Relaxed point defects in Sr3CaO4 (Pm-3m)

Each is one defect in a periodic cell, named by the atoms that it adds and removes. Nearby atoms may have rearranged, and its site needn't be the most stable one. Unless it was free, the lattice is the bulk crystal's, which may come from another functional.

One interstitial Na atom (Ca8NaO32Sr24, charge +1), loosely relaxed in r2SCAN:
65
Lattice="10.1637 0 0 0 10.1637 0 0 0 10.1637" pbc="T T T"
O 2.674 0.029 0.034
Sr 7.641 2.545 0.003
O 0.028 2.643 0.029
O 7.62 5.074 0.005
Sr 2.542 7.644 0.003
O 5.074 7.607 0.006
Na 1.161 1.146 1.151
Sr 7.648 0.002 2.543
O 2.475 2.476 2.471
Sr 5.078 2.539 2.54
Sr 2.54 5.081 2.539
O 5.076 5.074 2.546
Sr 0.004 7.642 2.541
O 7.629 7.627 2.529
O 7.602 2.55 2.551
Sr 7.601 5.103 2.553
O 10.156 5.127 2.565
O 2.552 7.606 2.552
Sr 5.106 7.597 2.553
O 5.136 10.153 2.574
O 0.033 0.026 2.655
Sr 10.049 2.703 2.705
Sr 2.715 10.051 2.714
O 7.615 0.005 5.073
Sr 2.541 2.537 5.075
O 5.077 2.544 5.075
Sr 7.602 2.553 5.104
O 10.156 2.571 5.13
O 2.543 5.073 5.075
Ca 5.077 5.073 5.076
O 7.624 5.085 5.085
Ca 10.156 5.115 5.112
O 0.007 7.613 5.073
Sr 2.553 7.597 5.106
O 5.086 7.615 5.085
Sr 7.623 7.621 5.072
O 2.571 10.152 5.135
Ca 5.114 10.151 5.113
Ca 10.159 10.161 5.067
Sr 2.542 0.002 7.649
O 5.073 0.006 7.606
Sr 0.007 2.544 7.644
O 7.631 2.529 7.628
O 2.554 2.551 7.6
Sr 5.108 2.554 7.599
O 0.005 5.074 7.614
Sr 2.552 5.104 7.6
O 5.085 5.086 7.62
Sr 7.622 5.072 7.621
O 2.531 7.628 7.629
Sr 5.073 7.622 7.622
O 7.621 7.62 7.62
Sr 10.158 7.568 7.567
O 10.126 10.129 7.637
Sr 7.563 10.156 7.563
Ca 9.873 9.886 9.881
Sr 2.707 2.708 10.045
O 10.128 7.638 10.128
O 7.632 10.129 10.126
O 5.13 2.575 10.154
O 2.57 5.13 10.155
Ca 5.116 5.114 10.154
Ca 10.162 5.066 10.159
Sr 7.566 7.565 10.156
Ca 5.07 10.16 10.157
